Relaxed point defects in NaInTe2 (I4/mcm)

Each is one defect in a periodic cell, named by the atoms that it adds and removes. Nearby atoms may have rearranged, and its site needn't be the most stable one. Unless it was free, the lattice is the bulk crystal's, which may come from another functional.

Te in place of one Na atom (In12Na11Te25, charge -2, atomic moments summing to 0.6 μB), loosely relaxed in r2SCAN+rVV10:
48
Lattice="8.2792 -8.2792 0 4.1396 -4.1396 10.7966 -4.1396 -12.4188 3.5989" pbc="T T T"
Na 4.017 -4.127 1.728
Na 4.113 -12.363 1.822
In 4.158 -8.282 1.838
In -0.062 -4.021 1.799
Na -0.085 -8.222 1.86
Te 1.67 -13.911 3.497
Te 1.473 -5.663 3.516
Te 6.59 -10.961 3.657
Te 2.568 -9.774 3.664
Te 5.579 -6.678 3.69
Te 5.649 -15.308 3.757
Te -1.231 -10.87 3.827
Te 4.206 -20 4.918
In 4.099 -17.194 5.376
Na 4.203 -12.719 5.415
In 8.222 -12.472 5.377
In 0.256 -12.555 5.5
Na 0.029 -8.177 5.491
In 4.071 -8.231 5.459
Te 2.708 -15.338 7.091
Te 9.756 -10.913 7.115
Te 5.699 -9.785 7.144
Te 6.665 -13.928 7.207
Te -1.347 -14.075 7.255
Te 1.827 -11.099 7.325
Te 2.557 -6.782 7.356
Te 6.168 -17.948 7.47
Na 4.294 -20.608 7.974
In 4.322 -16.587 9.015
In 8.18 -12.326 8.996
In 4.214 -8.352 9.045
Na 0.065 -16.51 9.051
Na 8.351 -16.481 9.134
Na 4.134 -12.551 9.062
In 0.069 -12.446 9.084
Na 3.869 -4.124 9.162
Te 9.667 -13.985 10.722
Te 6.884 -19.09 10.838
Te 2.626 -18.031 10.8
Te 5.655 -14.91 10.843
Te 2.59 -9.808 10.843
Te 5.698 -6.724 10.796
Te 6.608 -10.952 10.901
Te 1.474 -14.045 10.951
Na 4.067 -20.532 12.115
In 4.168 -16.507 12.611
In 8.141 -20.757 12.691
Te 6.044 -21.927 14.062

Te in place of one In atom (In11Na12Te25, charge +3), loosely relaxed in r2SCAN+rVV10:
48
Lattice="8.2792 -8.2792 0 4.1396 -4.1396 10.7966 -4.1396 -12.4188 3.5989" pbc="T T T"
Na 4.036 -12.274 1.815
In 4.184 -8.262 1.848
Na 8.269 -8.307 1.852
Na 3.977 -4.13 1.907
In -0.017 -4.002 1.901
Te 5.966 -15.127 2.647
Te 2.67 -18.088 3.645
Te -1.512 -10.924 3.571
Te 2.613 -9.818 3.606
Te 1.487 -5.713 3.579
Te 1.669 -13.992 3.682
Te 5.668 -6.683 3.661
Te 6.721 -10.874 3.763
Te 4.05 -16.267 5.307
In 0.037 -12.419 5.396
Na 4.054 -12.231 5.389
Na 0.115 -8.314 5.37
In 4.108 -8.26 5.428
In 8.319 -12.462 5.454
Na 8.219 -8.387 5.463
Na 3.982 -4.306 5.454
Te 5.523 -17.979 6.925
Te 1.481 -10.729 7.146
Te 5.725 -9.893 7.114
Te 6.72 -14.037 7.159
Te -1.605 -13.875 7.188
Te 9.923 -10.964 7.293
Te 2.632 -6.866 7.423
Te 2.387 -14.979 7.734
In -0.059 -12.264 8.88
Na 4.3 -12.324 8.948
Na 8.231 -16.428 8.988
In 8.225 -12.455 9.01
In 4.449 -8.31 9.004
Na 8.276 -8.326 9.037
Na 4.243 -4.338 9.036
In 4.157 -16.701 9.09
Te 1.754 -13.882 10.378
Te 6.567 -19.19 10.695
Te 5.762 -15.126 10.797
Te 9.861 -13.881 10.799
Te 6.73 -10.899 10.845
Te 2.618 -18.18 10.916
Te 5.755 -6.751 10.896
Te 2.358 -9.617 11.003
In 8.052 -20.855 12.326
In 4.222 -16.618 12.642
Na 4.435 -12.685 12.576

Te in place of one In atom (In11Na12Te25, charge +1), relaxed in r2SCAN+rVV10:
48
Lattice="8.2792 -8.2792 0 4.1396 -4.1396 10.7966 -4.1396 -12.4188 3.5989" pbc="T T T"
Na 8.289 -8.355 1.798
Na 0.094 -8.32 1.79
In 4.201 -8.301 1.816
In -0.006 -4.113 1.836
Na 4.075 -4.129 1.803
Te 5.696 -14.951 3.337
Te 2.557 -18.086 3.477
Te 1.56 -13.961 3.588
Te -1.554 -10.854 3.631
Te 2.617 -9.819 3.591
Te 5.726 -6.727 3.601
Te 1.564 -5.683 3.582
Te 6.748 -10.907 3.698
Te 4.138 -16.478 5.363
In 0.022 -12.414 5.378
In 8.344 -12.445 5.437
Na 4.144 -12.335 5.395
Na 0.108 -8.27 5.403
Na 8.232 -8.341 5.425
In 4.134 -8.249 5.399
Na 4.078 -4.201 5.425
Te -1.583 -13.944 7.138
Te 5.7 -18.118 7.214
Te 6.731 -14.003 7.16
Te 1.529 -10.84 7.182
Te 5.67 -9.833 7.159
Te 9.844 -10.878 7.28
Te 2.62 -6.77 7.275
Te 2.548 -14.984 7.449
In -0.06 -12.387 8.916
Na 8.354 -16.536 9.021
Na 4.179 -12.364 9.02
In 8.226 -12.442 8.998
In 4.17 -8.34 9.035
Na 8.22 -8.233 8.971
Na 4.169 -4.232 8.987
In 4.19 -16.604 9.08
Te 1.534 -14 10.596
Te 6.702 -19.15 10.729
Te 2.6 -18.128 10.832
Te 5.708 -15.022 10.844
Te 9.837 -13.956 10.751
Te 5.689 -6.753 10.817
Te 6.776 -10.885 10.854
Te 2.6 -9.857 10.878
In 8.282 -20.737 12.437
In 4.118 -16.549 12.626
Na 8.214 -16.507 12.567

Te in place of one In atom (In11Na12Te25, charge +2, atomic moments summing to 0.6 μB), relaxed in r2SCAN+rVV10:
48
Lattice="8.2792 -8.2792 0 4.1396 -4.1396 10.7966 -4.1396 -12.4188 3.5989" pbc="T T T"
In 4.19 -8.278 1.836
Na 8.265 -8.316 1.821
In -0.002 -4.055 1.86
Na 4.013 -4.108 1.879
Te 5.819 -15.026 3.092
Te -1.5 -10.901 3.543
Te 2.648 -18.098 3.588
Te 2.601 -9.807 3.597
Te 5.698 -6.71 3.641
Te 1.554 -5.666 3.584
Te 1.626 -13.973 3.681
Te 6.733 -10.886 3.723
Te 4.071 -16.285 5.284
In 0.022 -12.39 5.389
In 8.331 -12.444 5.442
Na 4.07 -12.208 5.398
Na 0.113 -8.253 5.353
In 4.119 -8.255 5.421
Na 8.226 -8.419 5.497
Na 4.031 -4.256 5.464
Te 5.576 -17.993 6.918
Te 6.735 -14.029 7.146
Te -1.638 -13.873 7.139
Te 1.461 -10.755 7.203
Te 5.657 -9.878 7.162
Te 9.863 -10.902 7.296
Te 2.634 -6.786 7.329
Te 2.468 -14.966 7.591
In -0.088 -12.348 8.91
Na 8.347 -16.449 9.007
In 8.218 -12.45 9.002
Na 4.213 -12.358 9.004
Na 8.245 -8.308 9.031
Na 4.252 -4.336 9.003
In 4.193 -16.652 9.057
In 4.226 -8.358 9.052
Te 1.578 -14.021 10.49
Te 6.644 -19.181 10.749
Te 2.657 -18.191 10.838
Te 5.765 -15.089 10.801
Te 9.854 -13.907 10.776
Te 5.721 -6.76 10.825
Te 6.752 -10.894 10.85
Te 2.535 -9.818 10.965
In 8.227 -20.81 12.374
In 4.209 -16.617 12.609
Na 8.244 -16.5 12.583
Na 4.297 -12.57 12.578

Na in place of one Te atom (In12Na13Te23, charge +1), relaxed in r2SCAN+rVV10:
48
Lattice="8.2792 -8.2792 0 4.1396 -4.1396 10.7966 -4.1396 -12.4188 3.5989" pbc="T T T"
In -0.022 -4.097 1.737
In 4.188 -8.286 1.791
Na 4.201 -4.207 1.773
Te 1.592 -13.883 3.522
Te 1.29 -5.861 3.526
Te 2.436 -18.245 3.558
Na 6.293 -14.39 3.614
Te 6.566 -11.122 3.639
Te 2.608 -9.816 3.603
Te 5.692 -6.741 3.609
Te -1.464 -10.859 3.67
In 4.156 -16.53 5.102
Na 4.151 -20.587 5.334
In 8.328 -12.437 5.432
In 4.138 -8.24 5.405
In 0.049 -12.471 5.45
Na 3.904 -12.199 5.547
Na 0.272 -8.511 5.559
Te 5.701 -18.049 7.031
Te 2.616 -15.071 7.068
Te 6.689 -14.02 7.115
Te -1.559 -13.999 7.235
Te 9.797 -10.881 7.197
Te 5.67 -9.822 7.162
Te 1.524 -10.931 7.322
Te 2.611 -6.755 7.264
In 4.13 -16.596 8.873
Na 4.133 -20.663 9.037
Na 8.258 -16.59 9.002
Na 0.1 -16.523 9.042
Na 4.06 -12.496 9.007
In 8.181 -12.422 8.964
In 4.168 -8.321 9.025
Na 4.085 -4.092 8.982
In -0.056 -12.468 9.111
Te 2.604 -18.099 10.74
Te 5.648 -15.027 10.678
Te 9.762 -13.987 10.714
Te 6.676 -10.939 10.848
Te 2.541 -9.843 10.82
Te 5.708 -6.719 10.814
Te 6.785 -19.15 10.937
Te 1.492 -13.953 10.919
Na 8.04 -16.287 12.437
In 4.116 -16.518 12.538
Na 4.345 -12.686 12.465
Na 4.202 -20.699 12.605
In 8.33 -20.656 12.876

Na in place of one Te atom (In12Na13Te23, charge +3), loosely relaxed in r2SCAN+rVV10:
48
Lattice="8.2792 -8.2792 0 4.1396 -4.1396 10.7966 -4.1396 -12.4188 3.5989" pbc="T T T"
Na 3.916 -3.97 1.745
In 4.267 -8.312 1.77
In -0.011 -4.12 1.752
Te 2.409 -18.127 3.542
Te 1.423 -5.799 3.541
Te 1.602 -13.881 3.553
Te -1.534 -10.725 3.616
Te 2.655 -9.771 3.572
Te 5.923 -6.942 3.611
Na 6.32 -14.446 3.697
Te 6.544 -11.227 3.667
Na 4.283 -20.769 5.329
In 8.36 -12.462 5.433
In 0.011 -12.354 5.359
Na 3.85 -12.188 5.497
Na 0.327 -8.427 5.549
In 4.144 -8.296 5.452
In 3.409 -17.144 5.879
Te 5.735 -17.977 7.1
Te -1.615 -13.915 7.119
Te 6.777 -14.04 7.155
Te 9.833 -10.857 7.204
Te 1.536 -10.844 7.223
Te 5.698 -9.862 7.184
Te 2.5 -14.992 7.321
Te 2.683 -6.742 7.269
In -0.071 -12.376 8.918
Na 4.219 -20.711 9.032
In 4.211 -16.53 9.04
Na 8.433 -16.464 8.997
Na 4.221 -12.366 8.981
In 8.235 -12.405 8.986
In 4.18 -8.369 9.042
Na 4.223 -4.277 8.959
Na 0.093 -16.561 9.056
Te 1.512 -13.964 10.689
Te 9.865 -13.961 10.69
Te 6.717 -19.063 10.766
Te 2.632 -18.065 10.816
Te 5.705 -14.944 10.785
Te 5.69 -6.717 10.806
Te 6.803 -10.864 10.878
Te 2.577 -9.915 10.868
In 7.787 -21.148 12.193
Na 8.089 -16.303 12.435
Na 4.434 -12.541 12.436
Na 4.007 -20.554 12.589
In 4.132 -16.453 12.601

Na in place of one Te atom (In12Na13Te23, charge -1), relaxed in r2SCAN+rVV10:
48
Lattice="8.2792 -8.2792 0 4.1396 -4.1396 10.7966 -4.1396 -12.4188 3.5989" pbc="T T T"
In -0.008 -4.074 1.709
In 4.217 -8.264 1.796
Te 1.315 -5.794 3.534
Te 2.69 -18.012 3.584
Na 6.353 -14.334 3.624
Te 1.601 -13.873 3.573
Te 6.562 -11.11 3.598
Te -1.456 -10.816 3.63
Te 2.594 -9.803 3.569
Te 5.7 -6.737 3.64
In 4.345 -16.089 5.235
Na 4.135 -20.312 5.36
Na 0.299 -16.64 5.357
In 0.007 -12.438 5.435
In 4.121 -8.258 5.397
In 8.314 -12.377 5.45
Na 3.883 -12.298 5.551
Na 0.181 -8.52 5.569
Te 5.687 -18.09 7.131
Te -1.67 -13.95 7.145
Te 6.627 -13.998 7.101
Te 5.647 -9.865 7.119
Te 2.568 -6.766 7.228
Te 2.406 -15.106 7.315
Te 1.497 -10.94 7.314
Te 9.796 -10.865 7.262
In 4.086 -16.649 8.902
Na 8.061 -16.795 9.006
Na 3.881 -12.667 8.986
In 8.136 -12.449 8.979
In 4.154 -8.341 8.977
Na 4.306 -20.502 9.053
Na 0.032 -16.587 9.053
In -0.141 -12.504 9.097
Te 5.64 -15.025 10.687
Te 1.445 -14.132 10.693
Te 9.783 -13.964 10.736
Te 2.643 -18.183 10.831
Te 2.579 -9.868 10.784
Te 5.69 -6.724 10.753
Te 6.786 -19.189 10.947
Te 6.719 -10.89 10.887
Na 8.058 -16.342 12.413
Na 4.246 -12.625 12.452
Na 4.438 -20.731 12.639
In 4.138 -16.526 12.555
Na -0.109 -16.335 12.628
In 8.812 -20.512 12.808

Na in place of one Te atom (In12Na13Te23, charge +2, atomic moments summing to 0.6 μB), relaxed in r2SCAN+rVV10:
48
Lattice="8.2792 -8.2792 0 4.1396 -4.1396 10.7966 -4.1396 -12.4188 3.5989" pbc="T T T"
In -0.045 -4.122 1.743
Na 3.967 -4.018 1.74
In 4.256 -8.27 1.782
Te 1.599 -13.908 3.548
Te 1.397 -5.853 3.459
Te 2.447 -18.155 3.602
Te 6.505 -11.232 3.646
Te -1.541 -10.727 3.634
Te 2.647 -9.786 3.558
Na 6.315 -14.45 3.736
Te 5.83 -6.833 3.663
Na 4.227 -20.743 5.348
In 0.008 -12.375 5.349
In 8.38 -12.484 5.403
Na 3.864 -12.219 5.494
Na 0.329 -8.434 5.55
In 4.126 -8.295 5.458
In 3.505 -17.166 5.91
Te -1.599 -13.937 7.11
Te 5.788 -18.023 7.238
Te 6.77 -14.052 7.166
Te 1.553 -10.859 7.183
Te 9.863 -10.825 7.163
Te 5.69 -9.87 7.191
Te 2.568 -14.963 7.309
Te 2.653 -6.739 7.293
In -0.037 -12.386 8.904
Na 4.232 -20.632 9.019
Na 8.394 -16.454 8.989
Na 4.234 -12.364 8.979
In 8.266 -12.381 8.961
In 4.173 -8.363 9.037
Na 8.159 -8.174 8.984
Na 4.196 -4.261 8.984
Na 0.157 -16.531 9.053
In 4.212 -16.504 9.063
Te 6.727 -19.05 10.695
Te 1.543 -13.937 10.69
Te 9.865 -13.932 10.712
Te 2.628 -18.054 10.843
Te 5.713 -14.931 10.811
Te 6.78 -10.873 10.844
Te 2.543 -9.893 10.84
Te 5.683 -6.725 10.814
In 7.65 -21.244 12.116
Na 8.105 -16.294 12.431
Na 4.408 -12.556 12.44
In 4.14 -16.447 12.619

Na in place of one In atom (In11Na13Te24, charge -2), relaxed in r2SCAN+rVV10:
48
Lattice="8.2792 -8.2792 0 4.1396 -4.1396 10.7966 -4.1396 -12.4188 3.5989" pbc="T T T"
In -0.035 -4.111 1.738
Na 4.204 -12.529 1.814
In 4.169 -8.322 1.774
Na -0.108 -8.211 1.822
Te 2.484 -18.217 3.508
Te 5.791 -14.911 3.489
Te 1.534 -13.947 3.549
Te 1.562 -5.646 3.484
Te 6.772 -10.853 3.596
Te 2.597 -9.828 3.583
Te 5.69 -6.733 3.565
Te -1.519 -10.894 3.694
In 8.301 -12.456 5.342
Na 4.179 -20.478 5.413
Na 0.236 -16.563 5.408
Na 4.142 -16.553 5.412
Na 4.169 -12.646 5.404
In 0.058 -12.449 5.441
Na -0.204 -8.267 5.403
In 4.122 -8.247 5.36
Te 9.802 -10.909 7.143
Te 5.714 -9.793 7.091
Te -1.525 -13.969 7.218
Te 6.72 -13.972 7.152
Te 1.578 -10.89 7.239
Te 2.609 -6.735 7.199
Te 5.788 -18.183 7.326
Te 2.523 -14.942 7.369
In 4.164 -16.567 8.896
In 4.204 -8.278 8.937
Na 4.257 -20.574 8.993
Na 8.159 -16.672 9
Na 0.124 -16.433 8.995
Na 4.022 -12.563 9.01
In 8.236 -12.407 8.958
In -0.013 -12.405 9.061
Te 9.771 -14.005 10.709
Te 2.63 -9.805 10.692
Te 2.596 -18.092 10.755
Te 5.668 -15.025 10.794
Te 6.703 -10.936 10.823
Te 5.701 -6.721 10.765
Te 6.77 -19.205 10.947
Te 1.497 -13.93 10.899
Na 4.235 -20.775 12.62
Na -0.093 -16.461 12.624
In 4.089 -16.538 12.573
In 8.283 -20.716 12.799

In in place of one Te atom (In13Na12Te23, charge +1), relaxed in r2SCAN+rVV10:
48
Lattice="8.2792 -8.2792 0 4.1396 -4.1396 10.7966 -4.1396 -12.4188 3.5989" pbc="T T T"
In -0.14 -4.272 1.631
In 4.211 -8.259 1.836
Te 2.579 -9.819 3.541
Te 2.877 -17.818 3.565
In 6.005 -14.722 3.601
Te 1.603 -13.926 3.575
Te 6.262 -11.628 3.596
Te -1.518 -10.832 3.617
Te 0.849 -6.123 3.589
Te 5.696 -6.709 3.661
Na 4.144 -20.323 5.313
Na 0.303 -16.556 5.325
In -0.037 -12.472 5.392
In 4.081 -8.276 5.371
In 4.351 -16.188 5.466
Na 3.759 -12.338 5.537
Na 0.124 -8.609 5.546
In 8.147 -12.558 5.555
Te -1.681 -14.012 7.13
Te 9.764 -10.875 7.102
Te 5.665 -9.865 7.062
Te 5.69 -18.066 7.168
Te 1.478 -10.922 7.203
Te 2.634 -6.681 7.189
Te 2.565 -15.02 7.359
Te 6.731 -14 7.471
Na 4.107 -12.427 8.95
In 4.245 -8.25 8.902
In 4.153 -16.633 9.026
Na 8.249 -16.615 8.965
In -0.143 -12.463 8.962
Na 4.153 -20.552 9.086
Na 0.105 -16.613 9.098
In 8.331 -12.337 9.088
Te 2.558 -9.844 10.517
Te 1.535 -14.001 10.613
Te 6.766 -19.172 10.843
Te 5.687 -15.012 10.783
Te 9.978 -13.821 10.83
Te 2.634 -18.146 10.886
Te 6.818 -10.797 10.91
Te 5.689 -6.81 10.886
Na 7.982 -16.437 12.395
Na 4.219 -12.723 12.406
In 8.679 -20.492 12.512
Na 4.397 -20.697 12.631
In 4.159 -16.524 12.609
Na 0.013 -16.342 12.601

In in place of one Te atom (In13Na12Te23, charge +3), relaxed in r2SCAN+rVV10:
48
Lattice="8.2792 -8.2792 0 4.1396 -4.1396 10.7966 -4.1396 -12.4188 3.5989" pbc="T T T"
In -0.058 -4.157 1.633
In 4.218 -8.351 1.693
Na 3.952 -3.958 1.703
Te 2.616 -18.017 3.389
Te 2.608 -9.804 3.513
Te 5.922 -7.061 3.543
Te 1.177 -5.929 3.487
Te 1.611 -13.9 3.617
Te 6.424 -11.408 3.597
In 6.219 -14.492 3.697
Te -1.528 -10.83 3.667
Na 4.315 -20.774 5.331
In -0.006 -12.432 5.44
In 8.365 -12.437 5.431
In 4.076 -8.334 5.39
Na 3.775 -12.301 5.534
Na 0.144 -8.54 5.513
In 3.327 -17.232 5.912
Te 6.676 -14.09 7.008
Te 9.813 -10.824 7.137
Te 5.68 -9.854 7.109
Te 5.688 -18.037 7.155
Te -1.611 -13.972 7.226
Te 2.682 -6.676 7.162
Te 1.493 -10.869 7.259
Te 2.447 -15.067 7.399
In 8.192 -12.369 8.89
In 4.212 -8.274 8.93
Na 8.382 -16.466 8.953
Na 4.163 -12.331 8.988
Na 4.283 -20.578 9.061
In 4.217 -16.541 9.076
In -0.07 -12.398 9.058
Na 0.19 -16.567 9.175
Te 9.838 -13.925 10.575
Te 2.565 -9.842 10.664
Te 5.711 -14.94 10.793
Te 1.56 -13.86 10.85
Te 6.796 -10.844 10.828
Te 5.686 -6.706 10.815
Te 6.833 -19.048 10.92
Te 2.673 -18.107 10.859
Na 8.079 -16.347 12.383
Na 4.279 -12.641 12.426
Na 4.232 -20.583 12.561
Na 0.093 -16.469 12.61
In 4.175 -16.485 12.633
In 8.478 -20.496 12.706

In in place of one Te atom (In13Na12Te23, charge -1), relaxed in r2SCAN+rVV10:
48
Lattice="8.2792 -8.2792 0 4.1396 -4.1396 10.7966 -4.1396 -12.4188 3.5989" pbc="T T T"
In -0.225 -3.949 1.742
In 4.135 -8.2 1.801
In 5.677 -14.33 3.511
Te 1.749 -13.941 3.509
Te 0.806 -5.909 3.542
Te 2.714 -18.117 3.622
Te 6.868 -10.491 3.637
Te 2.56 -9.739 3.606
Te 5.545 -6.575 3.608
Te -1.399 -10.929 3.683
Na 0.213 -16.58 5.334
In 4.397 -16.293 5.296
Na 4.175 -20.427 5.424
In 0.183 -12.534 5.414
In 8.129 -12.28 5.421
Na 4.15 -12.063 5.406
In 4.072 -8.145 5.397
Na 0.054 -8.474 5.559
Te -1.456 -14.096 7.119
Te 5.682 -9.707 7.094
Te 5.739 -18.169 7.173
Te 6.544 -13.859 7.151
Te 9.809 -10.92 7.221
Te 2.541 -15.165 7.283
Te 1.6 -10.971 7.289
Te 2.535 -6.691 7.251
Na 3.955 -12.698 8.905
In 4.147 -16.693 8.954
In -0.013 -12.572 9.045
In 8.13 -12.411 8.994
In 4.15 -8.271 8.98
Na 4.349 -20.601 9.077
Na 8.122 -16.871 9.093
Na 0.021 -16.568 9.051
Te 5.707 -15.065 10.716
Te 1.562 -14.171 10.712
Te 2.483 -9.73 10.728
Te 9.735 -13.911 10.767
Te 5.682 -6.736 10.81
Te 6.824 -19.326 10.884
Te 2.702 -18.214 10.859
Te 6.649 -10.856 10.854
Na 4.12 -12.639 12.439
Na 8.186 -16.233 12.525
Na 4.447 -20.816 12.612
In 4.21 -16.578 12.577
In 8.722 -20.692 12.744
Na -0.086 -16.47 12.671

In in place of one Te atom (In13Na12Te23, charge +2, atomic moments summing to 0.6 μB), relaxed in r2SCAN+rVV10:
48
Lattice="8.2792 -8.2792 0 4.1396 -4.1396 10.7966 -4.1396 -12.4188 3.5989" pbc="T T T"
In 4.236 -8.327 1.716
In -0.075 -4.215 1.664
Na 3.94 -3.997 1.715
Te 2.614 -9.792 3.516
Te 1.274 -5.89 3.503
Te 1.619 -13.9 3.607
Te 6.421 -11.408 3.591
Te 5.899 -6.981 3.556
Te -1.526 -10.822 3.651
In 6.128 -14.581 3.932
Na 4.273 -20.796 5.336
In -0.008 -12.428 5.421
In 8.361 -12.444 5.428
In 4.096 -8.314 5.385
Na 3.795 -12.262 5.529
Na 0.176 -8.501 5.504
In 3.384 -17.165 5.789
Te 5.677 -18.031 7.123
Te 6.713 -14.053 7.102
Te 5.691 -9.85 7.101
Te -1.62 -13.972 7.19
Te 1.486 -10.873 7.238
Te 9.811 -10.828 7.153
Te 2.673 -6.687 7.174
Te 2.457 -15.075 7.368
In 8.221 -12.381 8.94
In 4.212 -8.289 8.931
Na 8.357 -16.503 8.984
In -0.08 -12.418 9.038
Na 4.137 -12.354 9.004
Na 4.285 -20.576 9.056
In 4.201 -16.563 9.058
Na 0.145 -16.546 9.153
Te 9.869 -13.937 10.642
Te 2.579 -9.866 10.643
Te 6.795 -19.062 10.836
Te 5.702 -14.95 10.784
Te 1.548 -13.904 10.775
Te 6.789 -10.848 10.85
Te 5.668 -6.736 10.826
Te 2.657 -18.107 10.866
Na 8.081 -16.397 12.394
Na 4.262 -12.594 12.437
Na 4.258 -20.586 12.565
In 4.173 -16.487 12.622
Na 0.063 -16.441 12.607
In 8.566 -20.413 12.685
Te 6.753 -22.154 14.11

One Na vacancy (In32Na31Te64, charge -1), relaxed in r2SCAN+rVV10:
127
Lattice="-16.5584 0 0 0 -16.5584 0 -8.2792 -8.2792 14.3955" pbc="T T T"
Te -13.894 -14.954 0.047
Te -5.68 -15.038 0.045
Te -9.807 -13.943 0.047
Te -1.586 -13.895 0.036
Te -15.039 -10.861 0.035
Te -6.739 -10.868 0.028
Te -10.874 -9.81 0.022
Te -2.606 -9.806 0.033
Te -5.681 -6.737 0.038
Te -9.816 -5.677 0.032
Te -1.513 -5.68 0.038
Te -14.96 -2.652 0.043
Te -6.745 -2.606 0.039
Te -2.654 -1.592 0.028
Te -10.872 -1.512 0.032
Te -13.948 -6.74 0.054
In -12.433 -16.552 1.839
Na -8.268 -16.563 1.837
In -4.111 -16.56 1.837
In -16.556 -12.429 1.838
Na -12.408 -12.383 1.844
In -8.271 -12.401 1.839
Na -4.155 -12.39 1.834
Na -16.555 -8.28 1.832
In -12.404 -8.28 1.841
Na -8.274 -8.277 1.814
In -4.144 -8.274 1.837
In -16.558 -4.112 1.841
Na -12.408 -4.148 1.841
In -8.281 -4.14 1.839
Na -4.17 -4.149 1.835
Te -13.889 -18.149 3.642
Te -5.679 -18.074 3.64
Te -10.869 -15.029 3.636
Te -2.655 -14.955 3.635
Te -14.956 -13.883 3.635
Te -6.738 -13.946 3.627
Te -18.077 -10.865 3.643
Te -9.81 -10.869 3.649
Te -13.951 -9.804 3.639
Te -5.684 -9.811 3.637
Te -10.868 -6.734 3.637
Te -2.605 -6.74 3.633
Te -15.033 -5.68 3.632
Te -6.739 -5.682 3.631
Te -18.157 -2.663 3.65
Te -9.807 -2.602 3.645
Na -16.554 -16.556 4.398
In -12.406 -16.566 5.439
Na -8.277 -16.54 5.438
In -4.136 -16.532 5.44
In -16.533 -12.402 5.439
Na -12.386 -12.406 5.435
In -8.264 -12.413 5.439
Na -4.125 -12.401 5.434
Na -16.569 -8.261 5.436
In -12.41 -8.271 5.435
In -4.144 -8.267 5.434
In -16.571 -4.145 5.441
Na -12.403 -4.141 5.438
In -8.275 -4.144 5.438
Na -4.152 -4.126 5.44
Na -8.29 -8.284 5.538
Te -15 -19.173 7.22
Te -6.73 -19.153 7.22
Te -19.171 -18.101 7.223
Te -10.853 -18.084 7.243
Te -13.923 -14.992 7.232
Te -18.104 -13.926 7.222
Te -9.814 -13.947 7.227
Te -6.737 -10.874 7.244
Te -19.158 -9.819 7.211
Te -10.88 -9.807 7.238
Te -13.946 -6.727 7.232
Te -5.688 -15.021 7.256
Te -15.023 -10.851 7.253
Te -5.67 -6.742 7.257
Te -18.083 -5.69 7.258
Te -9.803 -5.673 7.251
Na -16.53 -16.534 8.651
Na -20.699 -20.706 9.035
In -16.535 -20.689 9.031
Na -12.401 -20.7 9.034
In -8.254 -20.681 9.033
In -20.696 -16.573 9.033
Na -8.262 -16.56 9.033
In -12.399 -16.534 9.031
Na -20.706 -12.41 9.037
In -16.575 -12.402 9.03
Na -12.416 -12.384 9.035
In -8.289 -12.411 9.034
In -20.678 -8.295 9.034
Na -16.543 -8.28 9.032
In -12.414 -8.255 9.034
Na -8.248 -8.253 9.369
Te -15.012 -22.226 10.84
Te -6.724 -22.202 10.833
Te -18.09 -19.161 10.829
Te -9.803 -19.138 10.821
Te -13.942 -18.09 10.815
Te -19.166 -15.01 10.822
Te -10.875 -15.007 10.849
Te -6.745 -13.969 10.812
Te -15.019 -13.944 10.809
Te -9.82 -10.898 10.843
Te -22.204 -9.82 10.835
Te -13.968 -9.8 10.816
Te -19.134 -6.745 10.818
Te -10.901 -6.717 10.832
Te -22.231 -18.089 10.85
Te -18.097 -10.875 10.854
Na -16.569 -16.552 12.473
Na -20.685 -20.68 12.634
In -16.561 -20.692 12.633
Na -12.427 -20.684 12.63
In -8.293 -20.687 12.63
In -12.423 -16.555 12.63
In -20.694 -16.536 12.633
Na -8.289 -16.542 12.639
Na -20.685 -12.422 12.634
In -16.548 -12.424 12.63
Na -12.407 -12.411 12.625
In -8.251 -12.419 12.633
Na -16.556 -8.266 12.643
In -12.416 -8.287 12.629
In -20.691 -8.249 12.632
Na -8.274 -8.276 13.58
